Relaxed structures: Fm-3m BaF2(110) on I4/m Ba2CaWO6(112)

2 cells of BaF2(110) on 1 of Ba2CaWO6(112), with [001] along [11-1]; the film is strained by −3.7% and −3.7% in the plane and +3.6% along its normal. The learned potential PET-MAD placed the film on the substrate, for up to three pairs of terminations. DFT then relaxed up to 6 Å on each side of the interface, with the rest of the substrate held and the rest of the film rigid, and the same atoms of each slab alone.

The interface (32 Ba, 7 Ca, 36 F, 42 O and 7 W atoms), relaxed in r2SCAN+rVV10:
124
Lattice="5.9258 0 0 0 8.3789 0 0 0 53.76" pbc="T T F"
O 1.465 4.168 7.084
O 4.47 4.214 7.084
W 0.003 4.184 8.146
O 5.894 2.238 8.337
Ba 2.973 2.39 8.432
Ba 2.961 5.981 8.431
O 0.042 6.133 8.352
Ca 0.005 8.377 8.416
O 1.362 4.155 9.721
O 4.578 4.201 9.719
O 1.643 0.049 9.824
O 4.29 8.356 9.824
Ba 0.008 2.188 11.204
Ba 0.006 6.189 11.207
O 2.92 6.461 11.221
O 3.009 1.911 11.274
Ca 2.969 4.187 11.295
W 2.968 8.374 11.255
O 1.609 0 12.601
O 4.326 8.325 12.601
O 1.363 4.189 12.847
O 4.572 4.244 12.847
Ca 0.004 0 14.205
Ba 2.967 2.095 14.205
O 5.892 2.269 14.167
W 0.004 4.189 14.205
O 0.042 6.11 14.244
Ba 2.967 6.284 14.205
O 1.362 4.135 15.564
O 4.571 4.189 15.564
O 4.325 0 15.81
O 1.608 0.054 15.81
O 2.928 6.458 17.13
W 2.966 0 17.168
O 3.004 1.921 17.206
Ba 0.003 2.095 17.168
Ca 2.966 4.189 17.168
Ba 0.003 6.284 17.168
O 1.607 0 18.527
O 4.324 8.325 18.527
O 1.361 4.189 18.773
O 4.57 4.244 18.773
Ca 0.002 0 20.131
Ba 2.965 2.095 20.131
O 5.89 2.269 20.093
W 0.002 4.189 20.131
Ba 2.965 6.284 20.131
O 0.04 6.11 20.169
O 1.36 4.135 21.489
O 4.569 4.189 21.49
O 4.323 0 21.736
O 1.606 0.054 21.736
W 2.963 0.047 23.101
O 3.058 1.94 23.061
Ba 5.923 2.125 23.089
Ca 2.963 4.199 23.078
Ba 5.923 6.309 23.06
O 2.869 6.483 23.111
O 1.634 0.137 24.486
O 4.331 8.317 24.453
O 4.593 4.281 24.637
O 1.392 4.048 24.69
O 0.186 6.152 25.891
Ca 5.922 0.021 26.018
W 0.007 4.229 26.025
Ba 2.983 6.253 25.961
O 5.783 2.291 26.103
Ba 2.956 2.251 26.222
O 4.566 4.43 27.325
O 1.333 4.221 27.389
F 4.391 8.044 27.678
F 1.406 8.345 27.809
F 3.173 2.166 28.787
Ba 0.071 6.183 28.777
Ba 5.92 2.203 28.864
F 0.062 4.195 30.32
Ba 3.031 0.055 30.815
Ba 3.021 4.079 30.841
F 1.609 6.357 30.8
F 4.454 6.356 30.79
F 1.454 1.952 30.986
F 4.571 1.974 31.073
Ba 0.071 6.2 33.049
F 1.654 4.144 33.097
F 4.417 4.152 33.099
F 1.619 8.306 33.08
F 4.457 8.299 33.083
Ba 0.078 2.06 33.181
F 1.508 2.031 35.373
F 4.573 2.033 35.373
Ba 3.041 4.127 35.373
F 1.508 6.221 35.373
F 4.573 6.222 35.373
Ba 3.041 8.316 35.373
Ba 0.078 2.032 37.627
F 1.61 4.128 37.627
F 4.47 4.126 37.627
Ba 0.078 6.222 37.627
F 1.61 8.317 37.627
F 4.47 8.316 37.627
F 1.508 2.031 39.88
F 4.573 2.033 39.881
Ba 3.041 4.127 39.88
F 1.508 6.221 39.88
F 4.573 6.222 39.881
Ba 3.041 8.316 39.88
Ba 0.078 2.03 42.128
Ba 0.078 6.219 42.128
F 1.621 4.125 42.153
F 4.463 4.124 42.153
F 1.621 8.314 42.153
F 4.463 8.314 42.153
F 1.494 2.028 44.394
F 4.59 2.028 44.395
F 1.494 6.217 44.394
F 4.59 6.217 44.395
Ba 3.041 4.122 44.454
Ba 3.041 8.312 44.454
Ba 0.079 2.024 46.548
Ba 0.079 6.213 46.548
F 1.534 4.118 46.626
F 4.551 4.118 46.625
F 1.534 8.308 46.626
F 4.551 8.307 46.625

The strained slab of Fm-3m BaF2(110) alone (18 Ba and 36 F atoms), relaxed in r2SCAN+rVV10:
54
Lattice="5.9258 0 0 0 8.3789 0 0 0 32" pbc="T T F"
F 1.536 4.119 7.001
F 4.552 4.119 7.003
F 1.536 8.309 7.001
F 4.552 8.309 7.003
Ba 0.08 2.025 7.079
Ba 0.08 6.215 7.079
F 1.495 2.029 9.232
F 4.591 2.029 9.232
Ba 3.042 4.123 9.173
F 1.495 6.218 9.232
F 4.591 6.218 9.232
Ba 3.042 8.313 9.173
Ba 0.079 2.031 11.498
F 1.622 4.126 11.474
F 4.464 4.125 11.475
Ba 0.079 6.22 11.498
F 1.622 8.315 11.474
F 4.464 8.315 11.475
F 1.509 2.032 13.746
F 4.574 2.034 13.747
Ba 3.042 4.128 13.746
F 1.509 6.222 13.746
F 4.574 6.223 13.747
Ba 3.042 8.317 13.746
Ba 0.079 2.033 16
F 1.612 4.129 16.001
F 4.472 4.127 16
Ba 0.079 6.223 16
F 1.612 8.318 16.001
F 4.472 8.316 16
F 1.509 2.032 18.254
F 4.574 2.034 18.254
Ba 3.042 4.128 18.254
F 1.509 6.222 18.254
F 4.574 6.223 18.254
Ba 3.042 8.317 18.254
Ba 0.079 2.031 20.501
F 1.622 4.126 20.527
F 4.465 4.125 20.526
Ba 0.079 6.22 20.501
F 1.622 8.315 20.527
F 4.465 8.315 20.526
F 1.495 2.029 22.767
F 4.591 2.029 22.769
Ba 3.042 4.123 22.827
F 1.495 6.218 22.767
F 4.591 6.218 22.769
Ba 3.042 8.313 22.827
Ba 0.08 2.025 24.921
Ba 0.08 6.214 24.921
F 1.535 4.119 24.999
F 4.552 4.119 24.998
F 1.535 8.309 24.999
F 4.552 8.308 24.998

The interface (32 Ba, 7 Ca, 36 F, 42 O and 7 W atoms), relaxed in r2SCAN+rVV10:
124
Lattice="5.9258 0 0 0 8.3789 0 0 0 53.76" pbc="T T F"
O 2.257 8.37 6.747
O 4.606 4.196 6.795
Ca 0.295 8.373 7.676
Ba 3.056 2.011 7.774
Ba 3.057 6.352 7.781
O 0.136 2.302 7.928
O 0.151 6.066 7.947
W 5.855 4.183 8.096
O 1.758 4.173 8.708
O 4.311 8.374 9.403
O 1.525 0.033 9.567
O 4.895 4.179 9.614
O 3.018 1.917 10.843
Ca 2.935 4.186 10.794
O 2.953 6.454 10.787
W 2.965 8.373 10.779
Ba 5.922 1.959 10.91
Ba 0.003 6.404 10.912
O 1.609 0 12.185
O 4.326 8.325 12.185
O 1.363 4.189 12.431
O 4.572 4.244 12.431
Ca 0.004 0 13.789
Ba 2.967 2.095 13.789
O 5.892 2.269 13.751
W 0.004 4.189 13.789
O 0.042 6.11 13.828
Ba 2.967 6.284 13.789
O 1.362 4.135 15.147
O 4.571 4.189 15.148
O 4.325 0 15.394
O 1.608 0.054 15.394
O 2.928 6.458 16.714
W 2.966 0 16.752
O 3.004 1.921 16.79
Ba 0.003 2.095 16.752
Ca 2.966 4.189 16.752
Ba 0.003 6.284 16.752
O 1.607 0 18.11
O 4.324 8.325 18.11
O 1.361 4.189 18.357
O 4.57 4.244 18.357
Ca 0.002 0 19.715
Ba 2.965 2.095 19.715
O 5.89 2.269 19.677
W 0.002 4.189 19.715
Ba 2.965 6.284 19.715
O 0.04 6.11 19.753
O 1.36 4.135 21.073
O 4.569 4.189 21.073
O 4.323 0 21.32
O 1.606 0.054 21.32
Ba 0.017 1.967 22.519
Ba 0.031 6.425 22.52
O 2.9 6.462 22.61
W 2.974 0.007 22.744
O 2.972 1.927 22.673
Ca 2.963 4.194 22.765
O 0.891 4.194 23.818
O 4.472 8.34 23.86
O 1.709 0.006 24.167
O 4.053 4.211 25.105
W 5.922 4.195 25.372
Ca 5.764 0.002 25.547
O 5.797 2.309 25.522
O 5.832 6.077 25.546
Ba 2.918 2.068 26.349
Ba 2.908 6.32 26.373
O 1.176 4.177 26.774
O 4.074 0.004 26.952
F 1.294 1.908 28.808
F 1.296 6.476 28.807
F 4.12 2.36 28.853
F 4.121 6.029 28.858
Ba 5.463 0.005 29.027
Ba 5.867 4.192 29.076
Ba 2.71 2.094 31.143
Ba 2.71 6.295 31.147
F 1.165 0.004 31.248
F 4.274 4.194 31.247
F 4.211 0.005 31.253
F 1.224 4.195 31.268
F 4.13 2.091 33.446
F 4.13 6.3 33.447
Ba 5.688 0.006 33.484
F 1.295 2.109 33.45
Ba 5.664 4.195 33.492
F 1.295 6.281 33.451
F 1.181 0.006 35.728
F 4.247 0.008 35.729
Ba 2.714 2.102 35.728
F 1.181 4.196 35.728
F 4.247 4.197 35.729
Ba 2.714 6.291 35.728
Ba 5.677 0.007 37.982
F 1.284 2.102 37.982
F 4.144 2.101 37.982
Ba 5.677 4.196 37.982
F 1.284 6.292 37.982
F 4.144 6.29 37.982
F 1.181 0.006 40.235
F 4.247 0.008 40.236
Ba 2.714 2.102 40.236
F 1.181 4.196 40.235
F 4.247 4.197 40.236
Ba 2.714 6.291 40.236
Ba 5.678 0.005 42.483
F 1.295 2.1 42.509
F 4.137 2.099 42.508
Ba 5.678 4.194 42.483
F 1.295 6.289 42.509
F 4.137 6.289 42.508
F 1.167 0.003 44.749
F 1.167 4.192 44.749
F 4.264 0.002 44.75
Ba 2.715 2.097 44.809
F 4.264 4.192 44.75
Ba 2.715 6.286 44.809
Ba 5.678 4.188 46.903
Ba 5.678 8.377 46.903
F 1.208 2.093 46.981
F 4.225 2.093 46.98
F 1.208 6.282 46.981
F 4.225 6.282 46.98
